Relaxed structures: Ca3Al3Si2NbO14

In Ca3Al3Si2NbO14, one Al atom in 6 was replaced by Co, Ge or In. All runs used one cell of 46 atoms, in which the atoms and the lattice relaxed.

Co substituting for Al in Ca3Al3Si2NbO14 (P321), 1 in 6, spin-polarized, relaxed in HSE06:
{"group": "C2", "cell": {"a": 13.954, "b": 8.007, "c": 9.861, "beta": 90.38}, "sites": [["Al", "2b", 0, 0.2556, 0.5], ["Al", "4c", 0.1292, 0.8755, 0.9997], ["Al", "4c", 0.1294, 0.8675, 0.4981], ["Ca", "4c", 0.0065, 0.5724, 0.7555], ["Ca", "4c", 0.2083, 0.2177, 0.247], ["Ca", "4c", 0.2153, 0.2023, 0.7459], ["Co", "2a", 0, 0.2351, 0], ["Nb", "4c", 0.0013, 0.9974, 0.7464], ["O", "4c", 0.046, 0.8162, 0.3691], ["O", "4c", 0.047, 0.8223, 0.8702], ["O", "4c", 0.0669, 0.1574, 0.3707], ["O", "4c", 0.0724, 0.1624, 0.8589], ["O", "4c", 0.0782, 0.3934, 0.588], ["O", "4c", 0.0793, 0.3985, 0.0921], ["O", "4c", 0.1064, 0.03, 0.1235], ["O", "4c", 0.1121, 0.0176, 0.6261], ["O", "4c", 0.1589, 0.692, 0.0904], ["O", "4c", 0.1605, 0.6846, 0.5893], ["O", "4c", 0.1672, 0.5082, 0.8606], ["O", "4c", 0.1705, 0.4968, 0.3612], ["O", "4c", 0.2354, 0.9152, 0.408], ["O", "4c", 0.2354, 0.9256, 0.9109], ["Si", "4c", 0.166, 0.5045, 0.0224], ["Si", "4c", 0.1681, 0.4973, 0.523]]}

Co substituting for Al in Ca3Al3Si2NbO14 (P321), 1 in 6, spin-polarized, relaxed in PBEsol:
{"group": "C2", "cell": {"a": 13.862, "b": 7.969, "c": 9.856, "beta": 90.49}, "sites": [["Al", "2b", 0, 0.2527, 0.5], ["Al", "4c", 0.1277, 0.8697, 0.499], ["Al", "4c", 0.1277, 0.8754, 0.0004], ["Ca", "4c", 0.0053, 0.5716, 0.7551], ["Ca", "4c", 0.2089, 0.2185, 0.247], ["Ca", "4c", 0.2156, 0.205, 0.7455], ["Co", "2a", 0, 0.2334, 0], ["Nb", "4c", 0.0006, 0.9977, 0.7472], ["O", "4c", 0.0429, 0.8136, 0.3706], ["O", "4c", 0.0439, 0.819, 0.8717], ["O", "4c", 0.0698, 0.1569, 0.3708], ["O", "4c", 0.0746, 0.1595, 0.8616], ["O", "4c", 0.0778, 0.3927, 0.5905], ["O", "4c", 0.0789, 0.3959, 0.0953], ["O", "4c", 0.1092, 0.0317, 0.1258], ["O", "4c", 0.112, 0.0248, 0.6254], ["O", "4c", 0.1588, 0.6917, 0.0928], ["O", "4c", 0.1602, 0.6869, 0.5925], ["O", "4c", 0.1665, 0.5062, 0.86], ["O", "4c", 0.1697, 0.4991, 0.3607], ["O", "4c", 0.2342, 0.9158, 0.4065], ["O", "4c", 0.2343, 0.9239, 0.9087], ["Si", "4c", 0.1659, 0.503, 0.023], ["Si", "4c", 0.168, 0.4985, 0.5238]]}

Co substituting for Al in Ca3Al3Si2NbO14 (P321), 1 in 6, spin-polarized, relaxed in r2SCAN:
{"group": "C2", "cell": {"a": 13.935, "b": 7.995, "c": 9.859, "beta": 90.51}, "sites": [["Al", "2b", 0, 0.2559, 0.5], ["Al", "4c", 0.1291, 0.8749, 0.9998], ["Al", "4c", 0.1296, 0.8679, 0.4986], ["Ca", "4c", 0.005, 0.5713, 0.7553], ["Ca", "4c", 0.2084, 0.2177, 0.2467], ["Ca", "4c", 0.2153, 0.2045, 0.7459], ["Co", "2a", 0, 0.2337, 0], ["Nb", "4c", 0.0012, 0.9971, 0.7464], ["O", "4c", 0.0457, 0.8148, 0.3701], ["O", "4c", 0.0465, 0.8205, 0.8708], ["O", "4c", 0.0677, 0.1583, 0.3712], ["O", "4c", 0.0733, 0.163, 0.8594], ["O", "4c", 0.0783, 0.3932, 0.5891], ["O", "4c", 0.0799, 0.397, 0.0932], ["O", "4c", 0.1073, 0.0301, 0.1235], ["O", "4c", 0.1126, 0.0194, 0.6257], ["O", "4c", 0.1588, 0.6915, 0.091], ["O", "4c", 0.1604, 0.6855, 0.5907], ["O", "4c", 0.1676, 0.5066, 0.8606], ["O", "4c", 0.1695, 0.4982, 0.3613], ["O", "4c", 0.2347, 0.9257, 0.9097], ["O", "4c", 0.2351, 0.9162, 0.4077], ["Si", "4c", 0.1662, 0.5036, 0.0228], ["Si", "4c", 0.1679, 0.4982, 0.5236]]}

Co substituting for Al in Ca3Al3Si2NbO14 (P321), 1 in 6, spin-polarized, relaxed in r2SCAN+rVV10:
{"group": "C2", "cell": {"a": 13.873, "b": 7.957, "c": 9.842, "beta": 90.57}, "sites": [["Al", "2b", 0, 0.2543, 0.5], ["Al", "4c", 0.1285, 0.875, 0.9997], ["Al", "4c", 0.129, 0.8691, 0.4986], ["Ca", "4c", 0.0039, 0.5702, 0.7548], ["Ca", "4c", 0.2091, 0.2173, 0.2466], ["Ca", "4c", 0.2156, 0.2064, 0.7459], ["Co", "2a", 0, 0.2322, 0], ["Nb", "4c", 0.0014, 0.9973, 0.7466], ["O", "4c", 0.0448, 0.8139, 0.3706], ["O", "4c", 0.0455, 0.8189, 0.8711], ["O", "4c", 0.0688, 0.1576, 0.3714], ["O", "4c", 0.0742, 0.1625, 0.8597], ["O", "4c", 0.0782, 0.3925, 0.5899], ["O", "4c", 0.08, 0.3957, 0.0935], ["O", "4c", 0.1071, 0.0318, 0.1229], ["O", "4c", 0.1127, 0.0219, 0.6254], ["O", "4c", 0.1584, 0.6915, 0.0916], ["O", "4c", 0.1599, 0.6864, 0.5915], ["O", "4c", 0.1682, 0.5057, 0.8604], ["O", "4c", 0.1687, 0.4988, 0.3612], ["O", "4c", 0.2341, 0.9254, 0.9088], ["O", "4c", 0.2347, 0.9173, 0.4074], ["Si", "4c", 0.1664, 0.503, 0.0229], ["Si", "4c", 0.1676, 0.4986, 0.5237]]}

Ge substituting for Al in Ca3Al3Si2NbO14 (P321), 1 in 6, spin-polarized, relaxed in HSE06:
{"group": "C2", "cell": {"a": 13.857, "b": 8.016, "c": 9.924, "beta": 90.17}, "sites": [["Al", "2a", 0, 0.2518, 0], ["Al", "4c", 0.1271, 0.8651, 0.9991], ["Al", "4c", 0.1281, 0.8761, 0.5013], ["Ca", "4c", 0.0068, 0.5791, 0.2481], ["Ca", "4c", 0.2116, 0.2108, 0.7497], ["Ca", "4c", 0.215, 0.1999, 0.2426], ["Ge", "2b", 0, 0.2497, 0.5], ["Nb", "4c", 0.0006, 0.9989, 0.2465], ["O", "4c", 0.0444, 0.8131, 0.8714], ["O", "4c", 0.0469, 0.8244, 0.371], ["O", "4c", 0.0679, 0.1581, 0.8697], ["O", "4c", 0.0692, 0.1684, 0.365], ["O", "4c", 0.0755, 0.4008, 0.5872], ["O", "4c", 0.0779, 0.3908, 0.0877], ["O", "4c", 0.1086, 0.0348, 0.6209], ["O", "4c", 0.1136, 0.0182, 0.1243], ["O", "4c", 0.1584, 0.6907, 0.5907], ["O", "4c", 0.1594, 0.6809, 0.0887], ["O", "4c", 0.1661, 0.5095, 0.3599], ["O", "4c", 0.1692, 0.4955, 0.8603], ["O", "4c", 0.2353, 0.9119, 0.9101], ["O", "4c", 0.2371, 0.9214, 0.4126], ["Si", "4c", 0.1668, 0.5065, 0.5202], ["Si", "4c", 0.1679, 0.4943, 0.0213]]}

Ge substituting for Al in Ca3Al3Si2NbO14 (P321), 1 in 6, spin-polarized, relaxed in PBEsol:
{"group": "C2", "cell": {"a": 13.752, "b": 7.972, "c": 9.947, "beta": 90.28}, "sites": [["Al", "2a", 0, 0.2477, 0], ["Al", "4c", 0.1249, 0.8642, 0.999], ["Al", "4c", 0.126, 0.8773, 0.5018], ["Ca", "4c", 0.0076, 0.5763, 0.2497], ["Ca", "4c", 0.2116, 0.2133, 0.7482], ["Ca", "4c", 0.2167, 0.1997, 0.2413], ["Ge", "2b", 0, 0.2417, 0.5], ["Nb", "4c", 0.0018, 0.9997, 0.2459], ["O", "4c", 0.0404, 0.8098, 0.8721], ["O", "4c", 0.0437, 0.8214, 0.372], ["O", "4c", 0.0713, 0.1547, 0.8707], ["O", "4c", 0.0732, 0.1679, 0.3582], ["O", "4c", 0.0753, 0.401, 0.5894], ["O", "4c", 0.0775, 0.3887, 0.09], ["O", "4c", 0.1057, 0.0427, 0.6181], ["O", "4c", 0.1137, 0.0228, 0.1223], ["O", "4c", 0.1583, 0.6933, 0.5939], ["O", "4c", 0.1598, 0.6814, 0.0914], ["O", "4c", 0.1675, 0.5131, 0.3601], ["O", "4c", 0.1692, 0.4949, 0.8605], ["O", "4c", 0.2337, 0.9101, 0.908], ["O", "4c", 0.2353, 0.9222, 0.4105], ["Si", "4c", 0.167, 0.5076, 0.5212], ["Si", "4c", 0.1683, 0.4932, 0.0224]]}

Ge substituting for Al in Ca3Al3Si2NbO14 (P321), 1 in 6, spin-polarized, relaxed in r2SCAN:
{"group": "C2", "cell": {"a": 13.835, "b": 8.004, "c": 9.925, "beta": 90.22}, "sites": [["Al", "2a", 0, 0.2519, 0], ["Al", "4c", 0.1273, 0.8652, 0.9993], ["Al", "4c", 0.128, 0.8758, 0.5011], ["Ca", "4c", 0.0058, 0.5778, 0.2483], ["Ca", "4c", 0.2116, 0.2112, 0.7494], ["Ca", "4c", 0.2149, 0.2021, 0.2432], ["Ge", "2b", 0, 0.2487, 0.5], ["Nb", "4c", 0.0007, 0.9985, 0.2462], ["O", "4c", 0.0442, 0.8117, 0.8722], ["O", "4c", 0.0464, 0.8223, 0.3714], ["O", "4c", 0.0688, 0.1583, 0.8704], ["O", "4c", 0.0702, 0.1691, 0.3647], ["O", "4c", 0.0757, 0.4002, 0.5881], ["O", "4c", 0.0779, 0.3904, 0.0887], ["O", "4c", 0.1087, 0.0362, 0.6198], ["O", "4c", 0.1142, 0.0197, 0.1239], ["O", "4c", 0.1583, 0.6907, 0.5912], ["O", "4c", 0.1593, 0.6815, 0.0899], ["O", "4c", 0.1667, 0.5081, 0.36], ["O", "4c", 0.1683, 0.4962, 0.8604], ["O", "4c", 0.2351, 0.9127, 0.9097], ["O", "4c", 0.2366, 0.9213, 0.4114], ["Si", "4c", 0.1671, 0.5059, 0.5206], ["Si", "4c", 0.1677, 0.4948, 0.0217]]}

Ge substituting for Al in Ca3Al3Si2NbO14 (P321), 1 in 6, spin-polarized, relaxed in r2SCAN+rVV10:
{"group": "C2", "cell": {"a": 13.768, "b": 7.962, "c": 9.911, "beta": 90.29}, "sites": [["Al", "2a", 0, 0.2502, 0], ["Al", "4c", 0.1266, 0.8659, 0.9994], ["Al", "4c", 0.1272, 0.8761, 0.501], ["Ca", "4c", 0.005, 0.5759, 0.2483], ["Ca", "4c", 0.212, 0.2117, 0.7492], ["Ca", "4c", 0.2152, 0.204, 0.2434], ["Ge", "2b", 0, 0.2458, 0.5], ["Nb", "4c", 0.0011, 0.9985, 0.2461], ["O", "4c", 0.0431, 0.8105, 0.8726], ["O", "4c", 0.0453, 0.8206, 0.3716], ["O", "4c", 0.0699, 0.1575, 0.8705], ["O", "4c", 0.0713, 0.1692, 0.364], ["O", "4c", 0.0757, 0.399, 0.5882], ["O", "4c", 0.0778, 0.3896, 0.0894], ["O", "4c", 0.1077, 0.0391, 0.6181], ["O", "4c", 0.1143, 0.0221, 0.1233], ["O", "4c", 0.1579, 0.691, 0.5918], ["O", "4c", 0.1591, 0.6823, 0.0907], ["O", "4c", 0.1676, 0.5074, 0.3599], ["O", "4c", 0.1679, 0.4964, 0.8603], ["O", "4c", 0.2345, 0.9133, 0.9092], ["O", "4c", 0.2359, 0.9214, 0.4105], ["Si", "4c", 0.1673, 0.5056, 0.5208], ["Si", "4c", 0.1676, 0.495, 0.0219]]}

In substituting for Al in Ca3Al3Si2NbO14 (P321), 1 in 6, relaxed in HSE06:
{"group": "C2", "cell": {"a": 14.038, "b": 8.078, "c": 9.949, "beta": 90.38}, "sites": [["Al", "2b", 0, 0.2535, 0.5], ["Al", "4c", 0.13, 0.8567, 0.4932], ["Al", "4c", 0.1306, 0.8826, 0.9995], ["Ca", "4c", 0.0159, 0.5778, 0.7554], ["Ca", "4c", 0.2065, 0.2194, 0.2466], ["Ca", "4c", 0.2199, 0.1847, 0.7379], ["In", "2a", 0, 0.2356, 0], ["Nb", "4c", 0.0058, 0.9967, 0.7424], ["O", "4c", 0.0465, 0.8107, 0.3659], ["O", "4c", 0.0489, 0.827, 0.8707], ["O", "4c", 0.0658, 0.153, 0.3716], ["O", "4c", 0.0785, 0.3897, 0.5865], ["O", "4c", 0.0791, 0.1597, 0.8402], ["O", "4c", 0.0799, 0.417, 0.0982], ["O", "4c", 0.1009, 0.0402, 0.1166], ["O", "4c", 0.1122, 0.0049, 0.6196], ["O", "4c", 0.1618, 0.6768, 0.5865], ["O", "4c", 0.1629, 0.7041, 0.0921], ["O", "4c", 0.1661, 0.5229, 0.8654], ["O", "4c", 0.1755, 0.4856, 0.3644], ["O", "4c", 0.2355, 0.9065, 0.4046], ["O", "4c", 0.2363, 0.933, 0.9102], ["Si", "4c", 0.1666, 0.5176, 0.0257], ["Si", "4c", 0.1698, 0.4888, 0.5244]]}

In substituting for Al in Ca3Al3Si2NbO14 (P321), 1 in 6, relaxed in PBEsol:
{"group": "C2", "cell": {"a": 13.955, "b": 8.041, "c": 9.946, "beta": 90.49}, "sites": [["Al", "2b", 0, 0.2498, 0.5], ["Al", "4c", 0.1283, 0.8581, 0.4944], ["Al", "4c", 0.1298, 0.8829, 0.9994], ["Ca", "4c", 0.016, 0.577, 0.7544], ["Ca", "4c", 0.207, 0.22, 0.2466], ["Ca", "4c", 0.2199, 0.1863, 0.7368], ["In", "2a", 0, 0.236, 0], ["Nb", "4c", 0.0049, 0.9965, 0.7432], ["O", "4c", 0.0434, 0.8077, 0.3678], ["O", "4c", 0.0462, 0.8236, 0.8719], ["O", "4c", 0.0687, 0.1522, 0.3712], ["O", "4c", 0.0784, 0.3879, 0.5888], ["O", "4c", 0.0791, 0.4167, 0.102], ["O", "4c", 0.0814, 0.1572, 0.8423], ["O", "4c", 0.1023, 0.0431, 0.1174], ["O", "4c", 0.1121, 0.0115, 0.6188], ["O", "4c", 0.1615, 0.6783, 0.5899], ["O", "4c", 0.1632, 0.7051, 0.0946], ["O", "4c", 0.1657, 0.5219, 0.8655], ["O", "4c", 0.1752, 0.4872, 0.3641], ["O", "4c", 0.234, 0.9068, 0.4029], ["O", "4c", 0.2358, 0.9308, 0.9074], ["Si", "4c", 0.1665, 0.5172, 0.027], ["Si", "4c", 0.17, 0.4892, 0.5253]]}

In substituting for Al in Ca3Al3Si2NbO14 (P321), 1 in 6, relaxed in r2SCAN:
{"group": "C2", "cell": {"a": 14.003, "b": 8.064, "c": 9.955, "beta": 90.56}, "sites": [["Al", "2b", 0, 0.2533, 0.5], ["Al", "4c", 0.1299, 0.8573, 0.4939], ["Al", "4c", 0.1306, 0.8818, 0.9995], ["Ca", "4c", 0.0142, 0.5763, 0.7546], ["Ca", "4c", 0.2069, 0.2194, 0.2463], ["Ca", "4c", 0.22, 0.1877, 0.7375], ["In", "2a", 0, 0.2344, 0], ["Nb", "4c", 0.0058, 0.9966, 0.7424], ["O", "4c", 0.0459, 0.8093, 0.3673], ["O", "4c", 0.0482, 0.825, 0.8712], ["O", "4c", 0.0669, 0.1536, 0.3722], ["O", "4c", 0.0787, 0.3891, 0.5875], ["O", "4c", 0.0799, 0.1606, 0.8403], ["O", "4c", 0.0804, 0.4154, 0.0993], ["O", "4c", 0.1013, 0.0408, 0.1159], ["O", "4c", 0.113, 0.0071, 0.6194], ["O", "4c", 0.1617, 0.6778, 0.5881], ["O", "4c", 0.1626, 0.7034, 0.0926], ["O", "4c", 0.1664, 0.5207, 0.8654], ["O", "4c", 0.1737, 0.4879, 0.3643], ["O", "4c", 0.235, 0.908, 0.4048], ["O", "4c", 0.2357, 0.9322, 0.9091], ["Si", "4c", 0.1669, 0.5164, 0.026], ["Si", "4c", 0.1695, 0.4899, 0.5247]]}

In substituting for Al in Ca3Al3Si2NbO14 (P321), 1 in 6, relaxed in r2SCAN+rVV10:
{"group": "C2", "cell": {"a": 13.932, "b": 8.03, "c": 9.936, "beta": 90.67}, "sites": [["Al", "2b", 0, 0.2516, 0.5], ["Al", "4c", 0.1293, 0.8587, 0.4947], ["Al", "4c", 0.13, 0.8813, 0.9994], ["Ca", "4c", 0.0126, 0.5749, 0.7535], ["Ca", "4c", 0.2074, 0.2193, 0.2462], ["Ca", "4c", 0.2199, 0.191, 0.7375], ["In", "2a", 0, 0.2342, 0], ["Nb", "4c", 0.0055, 0.9965, 0.7428], ["O", "4c", 0.0448, 0.8087, 0.3684], ["O", "4c", 0.047, 0.8231, 0.8715], ["O", "4c", 0.0679, 0.1534, 0.372], ["O", "4c", 0.0787, 0.3883, 0.5883], ["O", "4c", 0.0806, 0.414, 0.1004], ["O", "4c", 0.0807, 0.1596, 0.8414], ["O", "4c", 0.1019, 0.041, 0.1162], ["O", "4c", 0.1131, 0.0102, 0.6194], ["O", "4c", 0.1612, 0.679, 0.5895], ["O", "4c", 0.1625, 0.7028, 0.0929], ["O", "4c", 0.1666, 0.5181, 0.8652], ["O", "4c", 0.1724, 0.4902, 0.364], ["O", "4c", 0.2344, 0.9095, 0.4051], ["O", "4c", 0.2351, 0.9311, 0.9081], ["Si", "4c", 0.1672, 0.5152, 0.0262], ["Si", "4c", 0.1691, 0.491, 0.5248]]}
